Relaxed surfaces of In2Rh2Sn (P21/m)

Miller indices refer to the conventional cell with roughly a = 7.8 Å, b = 4.5 Å, c = 5.5 Å, beta = 90.2°. A slab's termination, or an adsorbate's site, needn't be the most stable one. Unless it was free, the lattice is the bulk crystal's, which may come from another functional.

A (001) slab (8 In, 8 Rh and 4 Sn atoms), relaxed in RPBE:
20
Lattice="4.5842 0 0 0 7.9696 0 0 0 23.7914" pbc="T T F"
In 3.438 7.332 7.167
Sn 1.146 3.273 7.267
Rh 1.146 0.689 8.256
Rh 3.438 4.579 8.287
In 1.146 5.987 8.997
In 3.438 1.947 9.179
Rh 3.438 7.232 10.011
Rh 1.146 3.368 10.071
In 1.146 0.585 11.023
Sn 3.438 4.681 11.009
Sn 1.146 3.243 12.782
In 3.438 7.339 12.768
Rh 3.438 4.556 13.72
Rh 1.146 0.692 13.781
In 1.146 5.977 14.612
In 3.438 1.937 14.795
Rh 1.146 3.345 15.504
Rh 3.438 7.235 15.535
Sn 3.438 4.651 16.524
In 1.146 0.592 16.624

A (001) slab with H added as an adsorbate (1 H, 16 In, 16 Rh and 8 Sn atoms), relaxed in RPBE with the first 20 atoms held:
41
Lattice="-9.1683 0 0 -4.5842 -7.9696 0 0 0 23.7914" pbc="T T F"
In -5.73 -0.638 5.917
In -1.146 -0.638 5.917
Sn -8.022 -4.697 6.017
Sn -3.438 -4.697 6.017
Rh -12.606 -7.28 7.006
Rh -8.022 -7.28 7.006
Rh -10.314 -3.39 7.037
Rh -5.73 -3.39 7.037
In -8.022 -1.983 7.747
In -3.438 -1.983 7.747
In -10.314 -6.023 7.929
In -5.73 -6.023 7.929
Rh -8.022 -4.602 8.821
Rh -3.438 -4.602 8.821
Rh -5.73 -0.738 8.761
Rh -1.146 -0.738 8.761
In -12.606 -7.384 9.773
In -8.022 -7.384 9.773
Sn -10.314 -3.289 9.759
Sn -5.73 -3.289 9.759
Sn -8.022 -4.739 11.534
Sn -3.438 -4.741 11.536
In -5.718 -0.621 11.518
In -1.158 -0.621 11.518
Rh -12.606 -7.292 12.535
Rh -8.022 -7.274 12.529
Rh -10.334 -3.419 12.476
Rh -5.711 -3.419 12.476
In -8.022 -2.008 13.263
In -3.438 -1.989 13.356
In -10.33 -6.031 13.563
In -5.715 -6.031 13.563
Rh -8.022 -4.625 14.264
Rh -3.438 -4.587 14.347
Rh -5.734 -0.732 14.294
Rh -1.142 -0.732 14.294
Sn -10.264 -3.294 15.267
Sn -5.78 -3.294 15.267
In -12.606 -7.524 15.385
In -8.022 -7.396 15.356
H -3.438 -5.183 15.879

A (001) slab with S added as an adsorbate (16 In, 16 Rh, 1 S and 8 Sn atoms), relaxed in RPBE with the first 20 atoms held:
41
Lattice="-9.1683 0 0 -4.5842 -7.9696 0 0 0 23.7914" pbc="T T F"
In -5.73 -0.638 5.917
In -1.146 -0.638 5.917
Sn -8.022 -4.697 6.017
Sn -3.438 -4.697 6.017
Rh -12.606 -7.28 7.006
Rh -8.022 -7.28 7.006
Rh -10.314 -3.39 7.037
Rh -5.73 -3.39 7.037
In -8.022 -1.983 7.747
In -3.438 -1.983 7.747
In -10.314 -6.023 7.929
In -5.73 -6.023 7.929
Rh -8.022 -4.602 8.821
Rh -3.438 -4.602 8.821
Rh -5.73 -0.738 8.761
Rh -1.146 -0.738 8.761
In -12.606 -7.384 9.773
In -8.022 -7.384 9.773
Sn -10.314 -3.289 9.759
Sn -5.73 -3.289 9.759
Sn -8.015 -4.741 11.519
Sn -3.439 -4.744 11.519
In -5.744 -0.626 11.505
In -1.131 -0.624 11.534
Rh -5.723 -3.427 12.442
Rh -12.595 -7.279 12.527
Rh -10.326 -3.402 12.515
Rh -8.014 -7.306 12.574
In -3.45 -2.004 13.225
In -8.052 -1.975 13.376
In -10.27 -6.01 13.549
In -5.729 -6.078 13.589
Rh -3.439 -4.646 14.229
Rh -7.872 -4.532 14.207
Rh -5.739 -0.733 14.255
Rh -1.19 -0.767 14.351
Sn -5.609 -3.271 15.238
In -12.592 -7.395 15.376
Sn -10.478 -3.341 15.407
In -8.101 -7.507 15.497
S -8.66 -4.97 16.426

A (001) slab with S added as an adsorbate (16 In, 16 Rh, 1 S and 8 Sn atoms), relaxed in RPBE with the first 20 atoms held:
41
Lattice="-9.1683 0 0 -4.5842 -7.9696 0 0 0 23.7914" pbc="T T F"
In -5.73 -0.638 5.917
In -1.146 -0.638 5.917
Sn -8.022 -4.697 6.017
Sn -3.438 -4.697 6.017
Rh -12.606 -7.28 7.006
Rh -8.022 -7.28 7.006
Rh -10.314 -3.39 7.037
Rh -5.73 -3.39 7.037
In -8.022 -1.983 7.747
In -3.438 -1.983 7.747
In -10.314 -6.023 7.929
In -5.73 -6.023 7.929
Rh -8.022 -4.602 8.821
Rh -3.438 -4.602 8.821
Rh -5.73 -0.738 8.761
Rh -1.146 -0.738 8.761
In -12.606 -7.384 9.773
In -8.022 -7.384 9.773
Sn -10.314 -3.289 9.759
Sn -5.73 -3.289 9.759
Sn -8.033 -4.725 11.524
Sn -3.427 -4.725 11.524
In -5.73 -0.656 11.516
In -1.146 -0.662 11.532
Rh -5.73 -3.408 12.446
Rh -10.314 -3.435 12.473
Rh -12.615 -7.29 12.565
Rh -8.014 -7.29 12.565
In -5.73 -6.029 13.396
In -8.058 -1.983 13.398
In -3.402 -1.983 13.398
In -10.314 -6.101 13.572
Rh -8.035 -4.63 14.234
Rh -3.426 -4.63 14.234
Rh -5.73 -0.932 14.259
Rh -1.146 -0.678 14.354
Sn -5.73 -3.478 15.25
Sn -10.314 -3.336 15.279
In -12.698 -7.22 15.505
In -7.931 -7.22 15.505
S -5.73 -0.007 16.47

A (001) slab with S added as an adsorbate (16 In, 16 Rh, 1 S and 8 Sn atoms), relaxed in RPBE with the first 20 atoms held:
41
Lattice="-9.1683 0 0 -4.5842 -7.9696 0 0 0 23.7914" pbc="T T F"
In -5.73 -0.638 5.917
In -1.146 -0.638 5.917
Sn -8.022 -4.697 6.017
Sn -3.438 -4.697 6.017
Rh -12.606 -7.28 7.006
Rh -8.022 -7.28 7.006
Rh -10.314 -3.39 7.037
Rh -5.73 -3.39 7.037
In -8.022 -1.983 7.747
In -3.438 -1.983 7.747
In -10.314 -6.023 7.929
In -5.73 -6.023 7.929
Rh -8.022 -4.602 8.821
Rh -3.438 -4.602 8.821
Rh -5.73 -0.738 8.761
Rh -1.146 -0.738 8.761
In -12.606 -7.384 9.773
In -8.022 -7.384 9.773
Sn -10.314 -3.289 9.759
Sn -5.73 -3.289 9.759
Sn -8.022 -4.746 11.525
Sn -3.438 -4.749 11.534
In -5.724 -0.615 11.513
In -1.153 -0.615 11.513
Rh -8.022 -7.27 12.527
Rh -10.316 -3.43 12.467
Rh -5.729 -3.43 12.467
Rh -12.606 -7.294 12.597
In -8.022 -2.013 13.237
In -3.438 -1.976 13.316
In -10.348 -6.044 13.607
In -5.697 -6.044 13.607
Rh -8.022 -4.653 14.237
Rh -3.438 -4.503 14.273
Rh -5.739 -0.754 14.276
Rh -1.137 -0.754 14.276
Sn -10.208 -3.29 15.29
Sn -5.837 -3.29 15.29
In -8.022 -7.446 15.369
In -12.606 -7.639 15.518
S -3.438 -5.334 16.513
